Relaxed structures: amorphous Si71Ti17Na12 oxide

A learned potential made each cell by melting and quenching, and DFT then relaxed it at 0 K.

A cell of the glass, with its volume free (Na4O64Si25Ti6), relaxed in r2SCAN+rVV10:
99
Lattice="11.4001 0 0 0 11.4001 0 0 0 11.4001" pbc="T T T"
O 5.711 7.89 0.085
O 9.757 10.912 0.194
O 6.412 0.168 0.349
O 3.103 7.976 0.28
O 1.516 3.417 0.41
O 7.81 6.385 0.413
Si 2.264 6.585 0.413
Si 8.98 9.638 0.762
O 3.897 0.698 0.974
Si 0.554 2.262 0.992
O 8.779 4.044 1.176
O 9.908 8.46 1.275
O 1.426 1.072 1.654
O 8.075 1.569 1.702
Si 7.209 0.234 1.778
O 8.053 10.247 1.937
O 2.44 6.097 1.965
Si 2.82 0.455 2.146
O 10.915 2.708 2.142
O 0.853 8.307 2.331
O 2.646 10.274 2.401
Ti 9.168 2.894 2.551
Si 10.7 7.927 2.556
O 10.36 6.368 2.809
O 5.006 6.582 2.798
O 6.131 0.146 2.974
Si 3.411 6.528 3.168
Si 1.939 9.102 3.24
O 3.37 1.147 3.485
O 3.053 8.036 3.687
O 9.024 4.258 3.835
O 7.877 6.661 3.753
Si 9.275 5.844 3.914
O 10.213 8.731 3.884
Ti 6.189 7.243 4
O 6.029 9.056 4.06
O 9.045 1.654 4.237
Si 6.245 10.627 4.308
O 3.242 5.557 4.462
O 1.17 9.71 4.538
Si 3.99 1.079 4.962
O 7.678 10.832 5.016
Si 11.045 9.486 5.062
Si 8.968 0.41 5.22
O 4.77 2.462 5.223
O 5.056 11.244 5.244
O 10.308 10.897 5.264
O 9.898 6.112 5.395
O 5.461 6.569 5.515
Na 8.697 3.295 5.898
Si 4.004 5.884 5.866
O 2.778 0.755 5.984
O 11.076 8.406 6.316
Si 5.226 3.266 6.581
O 6.726 3.691 6.708
O 4.206 4.549 6.734
O 3.152 6.961 6.72
Si 10.157 7.058 6.673
O 8.74 0.933 6.801
O 8.709 7.691 7.137
O 0.968 10.611 7.258
Si 2.438 11.237 7.27
O 3.496 9.977 7.394
Na 5.562 11.01 7.613
O 4.75 2.205 7.755
O 10.855 6.211 7.832
O 9.827 10.138 7.88
Ti 3.083 8.255 7.96
Si 8.801 11.368 8.108
Na 6.954 5.264 8.336
Ti 0.11 9.539 8.544
O 7.526 10.419 8.466
O 2.674 0.79 8.575
O 1.483 8.281 8.736
Ti 8.564 8.634 8.68
Si 3.799 1.871 9.005
O 7.291 7.369 9.331
O 4.269 7.93 9.276
O 9.346 0.845 9.387
O 10.219 8.224 9.369
O 0.937 4.677 9.509
O 3.117 3.121 9.709
Ti 11.218 6.139 9.703
O 0.226 10.793 9.838
O 4.872 1.12 9.98
O 7.475 4.214 10.238
Si 10.508 0.374 10.467
Si 2.114 4.133 10.469
O 9.821 5.423 10.499
Na 7.518 2.098 10.735
Si 4.362 8.453 10.812
O 4.419 10.067 10.765
Si 7.187 7.567 10.939
O 3.004 5.407 10.95
O 8.052 8.984 10.996
O 11.123 1.698 11.109
Si 4.871 0.124 11.25
O 0.781 6.767 11.213
Si 8.428 4.945 11.259

A cell of the glass, with its volume free (Na4O64Si25Ti6), relaxed in r2SCAN+rVV10:
99
Lattice="11.4185 0 0 0 11.4185 0 0 0 11.4185" pbc="T T T"
O 7.643 0.365 0.113
O 7.761 2.918 0.118
Si 2.096 8.212 0.062
O 0.543 3.838 0.618
Si 10.736 4.88 0.862
O 2.823 2.579 1.097
O 6.127 9.908 1.087
O 6.784 5.135 1.175
Si 6.868 6.76 1.205
O 8.457 7.173 1.294
O 11.408 6.217 1.424
O 1.739 8.045 1.618
O 9.705 4.41 2.014
O 5.144 3.246 2.312
Si 0.513 7.347 2.446
Si 3.587 2.775 2.486
O 6.183 7.579 2.472
O 10.642 8.405 2.496
Si 6.478 9.222 2.489
Si 9.081 8.018 2.559
O 8.099 9.309 2.756
O 7.734 2.806 3.23
O 3.625 1.348 3.27
Ti 8.543 4.531 3.441
O 2.862 3.862 3.463
O 5.541 9.941 3.549
Si 6.214 3.323 3.551
O 8.902 6.955 3.82
O 6.662 4.852 3.933
O 0.976 6.861 3.89
O 5.594 2.319 4.706
Na 8.111 1.286 4.843
Si 4.171 1.472 4.809
Na 5.96 6.83 4.9
O 9.296 4.537 5
Si 2.849 3.925 5.105
Si 5.535 10.285 5.145
O 4.415 0.023 5.427
Si 9.189 7.374 5.431
O 7.008 10.865 5.451
O 3.054 2.362 5.607
O 1.572 4.737 5.617
O 4.216 4.652 5.61
O 8.905 8.963 5.584
Ti 1.058 6.515 5.8
O 10.717 7.179 5.878
O 5.162 8.9 5.863
O 2.384 7.807 6.058
O 8.077 6.535 6.23
O 8.492 2.792 6.592
Ti 8.276 4.708 6.693
Na 11.035 9.397 6.722
O 9.301 0.186 6.796
Ti 8.164 10.164 6.816
O 6.494 4.55 6.996
Si 4.944 4.999 7.028
O 4.822 6.603 7.07
Ti 3.84 8.18 7.085
Ti 9.206 1.732 7.776
O 0.915 6.329 7.766
O 6.731 10.302 7.943
O 4 10.074 8.013
O 9.246 4.918 8.234
O 9.171 9.329 8.232
O 4.244 4.209 8.27
O 10.81 2.161 8.588
O 2.961 7.77 8.655
O 0.575 8.814 8.672
Si 1.42 7.374 8.847
Si 5.412 9.922 8.751
O 8.113 1.591 9.234
O 5.448 8.327 9.154
O 0.099 11.263 9.471
Si 8.976 5.56 9.699
O 8.958 7.159 9.668
Si 8.995 8.758 9.721
Si 11.234 1.381 9.936
Si 4.154 4.466 9.863
Na 3.012 11.222 9.895
Si 0.221 9.737 9.968
O 7.47 5.076 10.083
O 4.308 6.029 10.122
O 5.494 10.791 10.164
O 2.695 3.994 10.366
Si 4.836 7.504 10.408
O 1.357 7.122 10.491
O 7.724 9.389 10.481
O 1.253 1.82 10.561
O 10.28 9.217 10.644
O 5.329 3.723 10.726
Si 8.394 1.608 10.834
O 10.02 5.05 10.83
O 10.022 1.494 11.032
O 1.51 9.683 10.977
Si 6.805 4.178 11.243
Si 6.772 10.488 11.157
O 6.146 7.319 11.332
O 3.703 8.283 11.289
Si 1.806 3.119 11.384

A cell of the glass, with its volume free (Na4O64Si25Ti6), relaxed in r2SCAN+rVV10:
99
Lattice="11.1126 0 0 0 11.1126 0 0 0 11.1126" pbc="T T T"
O 2.943 7.653 0.136
O 6.654 1.1 0.316
O 7.841 3.364 0.496
O 2.574 1.333 0.863
Ti 0.741 2.396 0.943
O 5.166 3.368 0.906
Si 2.2 6.488 0.93
O 5.958 8.959 0.882
Si 6.552 2.546 1.049
Si 8.989 4.374 1.006
O 2.591 9.833 1.001
O 10.394 3.575 1.062
O 3.167 5.212 1.123
Si 3.1 0.075 1.701
O 11.051 0.851 1.722
O 4.727 0.023 1.814
Si 5.793 9.97 2.106
O 8.403 5.023 2.407
O 1.592 6.837 2.431
O 7.234 10.605 2.461
O 6.793 2.376 2.641
O 1.414 2.788 2.635
Na 4.628 4.597 2.797
O 10.291 9.684 2.845
Si 10.546 0.167 3.035
O 8.748 7.617 2.952
O 6.313 6.554 3.13
O 2.687 0.107 3.269
Si 7.912 6.283 3.295
O 5.394 9.103 3.422
O 9.159 0.797 3.641
O 3.835 7.045 3.687
Si 2.357 6.434 3.806
Si 9.462 8.736 3.864
Si 7.826 11 3.896
O 10.7 4.46 3.966
O 2.594 4.835 3.96
Si 5.318 7.59 3.951
Ti 1.22 3.67 4.103
Si 6.828 2.399 4.233
O 0.376 0.336 4.388
O 8.332 9.648 4.643
Si 1.895 10.881 4.596
O 6.815 0.838 4.748
O 5.552 3.291 4.681
O 8.199 3.026 4.828
O 8.244 5.903 4.848
O 1.776 9.299 4.858
O 10.435 8.149 4.995
Ti 9.294 4.443 5.06
O 1.506 6.801 5.139
O 5.672 7.513 5.51
O 1.31 2.639 5.631
Si 0.832 8.2 5.577
O 2.579 0.393 5.933
Na 10.162 1.505 5.854
O 4.452 5.222 6.058
Si 4.974 3.71 6.164
O 3.796 2.683 6.487
Si 2.398 1.905 6.59
O 10.141 3.949 6.579
Si 4.819 6.723 6.674
O 0.716 8.533 7.144
O 6.188 3.481 7.189
O 3.578 7.546 7.165
Na 3.412 9.731 7.681
O 5.897 6.347 7.832
O 1.911 1.748 8.087
Si 9.991 3.499 8.13
O 10.233 1.866 8.167
O 8.459 3.703 8.502
Si 6.913 3.299 8.622
Si 0.272 8.882 8.678
O 10.746 10.381 8.707
Na 2.519 6.703 8.909
O 6.817 1.705 8.966
O 10.872 4.533 9.009
O 10.443 7.646 9.181
Si 10.371 0.724 9.374
Si 5.682 5.926 9.374
O 1.645 8.791 9.512
O 6.414 4.481 9.626
O 4.018 2.5 9.731
O 4.156 5.451 9.743
O 4.368 9.04 9.843
O 6.761 10.112 9.786
O 2.852 10.876 9.838
Ti 2.479 1.511 9.878
Si 7.278 0.547 10.039
O 8.907 0.544 10.054
Ti 10.568 6.019 10.065
O 6.276 7.256 10.143
O 0.398 1.305 10.347
Si 5.87 8.832 10.388
Si 2.861 9.257 10.582
O 1.928 3.333 10.825
Ti 3.75 3.94 10.859
O 9.146 5.639 11.094
O 0.905 6.13 11.07

A cell of the glass, with its volume free (Na4O64Si25Ti6), relaxed in r2SCAN+rVV10:
99
Lattice="11.1923 0 0 0 11.1923 0 0 0 11.1923" pbc="T T T"
O 6.211 0.027 0.051
Si 9.462 0.549 0.256
O 3.491 9.419 0.795
O 7.483 8.938 0.902
O 1.392 3.038 1.093
Si 8.904 8.128 1.123
O 6.071 2.469 1.319
O 8.614 6.554 1.255
Si 5.752 0.876 1.367
Ti 0.902 4.611 1.401
O 4.152 0.665 1.552
O 9.13 0.097 1.788
O 10.309 4.535 1.897
O 4.935 4.713 2.04
O 7.638 4.378 2.127
Si 3.457 10.446 2.06
Si 8.961 5.309 2.245
Si 6.196 3.726 2.37
O 2.319 5.326 2.445
O 9.546 8.753 2.474
O 6.481 0.278 2.64
Na 2.55 2.107 2.654
O 2.154 10.984 2.805
Si 3.814 5.495 2.97
O 4.256 7.058 2.99
Si 9.449 10.287 3.017
O 4.401 9.728 3.18
O 9.211 5.933 3.732
O 10.842 10.635 3.704
Si 4.782 8.28 3.881
O 6.056 3.361 3.97
O 6.372 8.531 3.981
Ti 6.569 10.371 4.056
O 8.34 10.44 4.183
O 1.028 1.853 4.324
O 3.996 4.854 4.48
Ti 1.152 11.054 4.469
O 0.12 4.351 4.911
Si 5.475 4.456 5.056
O 6.389 5.808 5.068
O 1.863 9.413 5.072
Ti 10.225 5.758 5.193
Si 0.234 2.767 5.392
O 4.179 8.27 5.371
O 5.784 0.047 5.455
O 9.866 2.332 5.742
O 8.43 7.567 5.732
Si 2.974 9.018 6.162
O 10.019 9.709 6.224
O 0.731 0.236 6.292
O 9.003 5.012 6.348
O 10.807 7.139 6.333
Ti 7.29 6.411 6.524
O 5.558 4.003 6.599
Si 9.628 8.223 6.639
O 7.449 1.58 6.808
O 1.032 2.856 6.793
Si 6.345 0.399 6.927
O 3.415 10.399 6.898
Si 9.007 1.939 7.07
Si 10.788 10.771 7.191
O 2.619 7.985 7.353
O 7.16 10.29 7.443
O 6.385 7.722 7.459
O 3.375 3.548 7.706
O 9.768 0.706 7.78
O 5.134 0.752 7.979
Si 2.047 2.753 8.014
Si 4.758 4.309 8.023
Si 9.082 4.757 7.99
O 4.326 5.931 8.013
O 8.866 8.375 8.113
Si 3.64 0.1 8.217
O 8.939 3.155 8.169
Si 7.291 8.868 8.159
O 7.78 5.652 8.311
O 2.492 1.244 8.441
Si 3.098 6.903 8.44
O 0.076 9.931 8.486
O 10.455 5.22 8.69
O 1.786 6.012 8.689
O 1.227 3.49 9.227
O 5.583 4.014 9.318
Si 0.723 5.053 9.404
O 3.569 10.356 9.542
O 6.717 9.034 9.673
Na 6.025 6.305 9.753
O 3.635 7.714 9.793
Na 7.319 2.819 10.149
Ti 11.021 9.552 10.246
Si 3.059 9.111 10.45
O 8.604 10.712 10.444
O 1.462 8.912 10.542
Na 0.35 2.073 10.649
Si 7.224 9.991 10.886
O 0.678 5.417 10.953
O 9.884 8.358 11.048
O 9.271 2.047 11.072
O 10.99 11.139 11.134

A cell of the glass, with its volume free (Na4O64Si25Ti6), relaxed in r2SCAN+rVV10:
99
Lattice="11.3911 0 0 0 11.3911 0 0 0 11.3911" pbc="T T T"
O 5.467 3.447 0.037
Ti 7.412 10.054 0.033
O 3.838 6.766 0.147
O 8.871 11.226 0.262
O 9.867 2.272 0.548
Si 9.308 3.793 0.505
Si 10.177 0.683 0.57
O 3.233 1.953 0.652
Na 11.006 7.079 0.811
Si 0.853 4.321 0.858
O 10.635 4.693 0.958
O 1.577 5.784 0.992
O 6.275 6.076 1.197
Si 3.164 6.008 1.403
O 8.045 4.02 1.472
Ti 6.05 4.33 1.51
O 1.998 11.153 1.694
O 4.596 0.061 1.805
Si 3.202 0.856 1.833
O 6.932 10.28 1.812
O 3.925 4.653 1.894
O 10.831 0.244 2.001
O 1.315 3.367 2.04
O 4.672 8.872 2.43
Si 5.478 10.278 2.465
O 3.026 6.98 2.675
Si 0.733 10.984 2.708
O 3.031 1.682 3.214
O 6.151 3.386 3.153
O 0.433 9.431 3.188
Ti 2.501 3.666 3.546
Si 3.864 8.018 3.535
Na 8.358 4.163 3.74
O 1.626 5.181 4.026
O 1.167 0.266 4.103
O 5.605 10.53 4.056
O 2.717 8.841 4.347
Si 5.58 3.761 4.624
O 4.025 4.009 4.631
O 4.909 7.331 4.56
Si 1.105 8.798 4.56
O 0.486 7.317 4.814
Si 2.313 1.211 4.853
O 6.409 5.158 4.932
O 1.769 2.746 4.96
O 3.887 0.809 5.277
Si 1.154 5.926 5.353
Si 4.943 11.017 5.421
Si 5.878 6.552 5.579
O 6.12 2.736 5.78
O 0.756 9.588 5.935
O 7.164 7.342 6.123
O 6.295 0.107 6.215
O 0.137 4.94 6.154
O 10.473 0.167 6.287
O 4.312 9.796 6.265
O 1.768 0.68 6.396
O 2.334 6.344 6.407
Na 7.773 9.593 6.575
Si 6.683 1.59 6.747
O 8.292 1.639 6.708
Si 0.592 11.017 6.65
O 5.09 6.232 7.01
O 10.591 2.648 7.144
Si 9.758 1.282 7.239
Si 0.06 3.969 7.448
Ti 3.44 6.562 7.792
Si 4.584 9.418 7.826
O 6.043 8.824 7.972
O 1.477 3.466 8.097
Ti 7.016 7.162 8.085
O 6.117 1.591 8.261
O 8.223 5.712 8.284
O 3.455 8.318 8.263
O 0.676 10.931 8.307
Na 2.667 1.044 8.412
O 8.454 8.327 8.46
O 10.749 4.837 8.597
O 4.507 10.859 8.618
O 9.705 0.56 8.7
O 2.809 5.48 9.12
Si 5.742 0.35 9.281
Si 9.418 5.404 9.303
Si 2.221 4.009 9.449
Si 10.85 10.997 9.4
O 6.029 6.649 9.572
O 3.461 2.967 9.673
O 10.474 9.447 9.676
Si 9.326 8.309 9.804
O 6.989 10.895 9.786
O 9.959 6.804 10.031
O 8.951 4.31 10.403
O 5.031 1.051 10.525
O 1.226 3.864 10.719
O 11.286 0.338 10.776
Si 4.325 2.415 10.954
Ti 5.585 7.2 11.233
O 8.504 8.567 11.171
O 5.846 8.942 11.254

A cell of the glass, with its volume free (Na4O64Si25Ti6), relaxed in r2SCAN+rVV10:
99
Lattice="11.1447 0 0 0 11.1447 0 0 0 11.1447" pbc="T T T"
Ti 2.175 11.119 0.036
Si 4.859 2.076 0.156
O 9.596 9.005 0.336
O 1.817 9.176 0.433
O 9.469 0.312 0.543
Si 4.464 5.057 0.456
Ti 9.212 4.635 0.673
O 9.921 2.679 0.919
O 10.014 6.155 1.22
O 6.838 10.486 1.268
Si 9.731 10.173 1.518
O 2.928 0.094 1.696
O 4.767 1.959 1.749
O 4.214 5.072 1.977
Si 1.301 9.103 1.969
O 0.138 10.249 2.047
O 0.476 7.743 2.239
O 7.719 1.673 2.357
Si 9.118 2.47 2.419
O 8.846 4.062 2.484
Si 4.036 0.811 2.658
Si 10.688 6.507 2.655
O 8.768 10.147 2.804
Ti 7.142 0.041 2.956
O 2.541 9.067 2.997
O 0.566 5.327 3.089
O 5.254 11.09 3.247
O 10.117 1.616 3.363
O 3.105 1.572 3.748
O 9.68 6.844 3.862
Na 4.956 4.977 3.98
O 2.653 4.154 4.168
O 2.619 6.728 4.196
Si 1.68 5.435 4.254
O 4.702 8.203 4.305
Si 3.081 8.272 4.288
Si 10.874 1.195 4.749
Si 2.392 2.648 4.685
O 7.21 7.066 4.688
O 7.429 0.491 4.826
O 0.818 2.383 4.881
O 0.517 10.909 4.854
Si 8.751 6.874 5.188
Si 5.924 7.871 5.337
O 2.36 9.011 5.543
O 7.996 3.023 5.604
O 0.886 5.476 5.662
O 4.67 0.523 5.809
O 6.573 9.241 5.833
O 9.777 1.174 5.945
Si 8.169 1.431 5.915
O 3.064 2.598 6.147
O 8.868 5.48 6.054
Si 1.33 10.157 6.069
O 9.286 8.04 6.2
O 5.257 6.897 6.421
Ti 6.11 10.847 6.541
Si 7.884 4.295 6.612
Si 3.507 1.168 6.739
O 6.345 4.727 6.676
O 2.216 0.156 6.811
O 0.249 9.428 7.052
O 7.341 0.987 7.249
Ti 0.455 5.344 7.382
Si 10.259 8.343 7.473
O 10.833 3.735 7.731
Si 5.436 5.851 7.685
O 10.905 6.934 7.975
O 5.238 10.179 7.957
O 8.316 3.757 8.121
O 4.144 1.455 8.184
O 4.467 4.541 8.208
O 1.907 5.3 8.375
Na 6.03 2.806 8.525
O 4.173 6.835 8.614
O 6.693 6.102 8.733
O 9.495 8.849 8.821
Si 9.74 3.474 8.891
Si 3.373 5.481 8.997
Ti 4.193 11.02 9.21
O 9.772 1.969 9.537
O 2.583 10.36 9.499
O 7.658 10.261 9.948
O 10.044 4.481 10.127
Si 8.593 8.964 10.166
Si 6.868 6.298 10.323
O 7.691 7.67 10.48
O 6.137 1.256 10.598
O 3.156 5.344 10.606
Na 3.902 8.122 10.573
O 5.059 10.064 10.591
O 3.583 1.265 10.659
Na 0.168 7.397 10.689
O 5.048 3.629 10.913
Si 6.466 10.79 10.918
O 0.721 1.063 10.955
Si 10.315 1.473 10.983
O 7.656 5.076 11.066
O 5.452 6.315 11.1
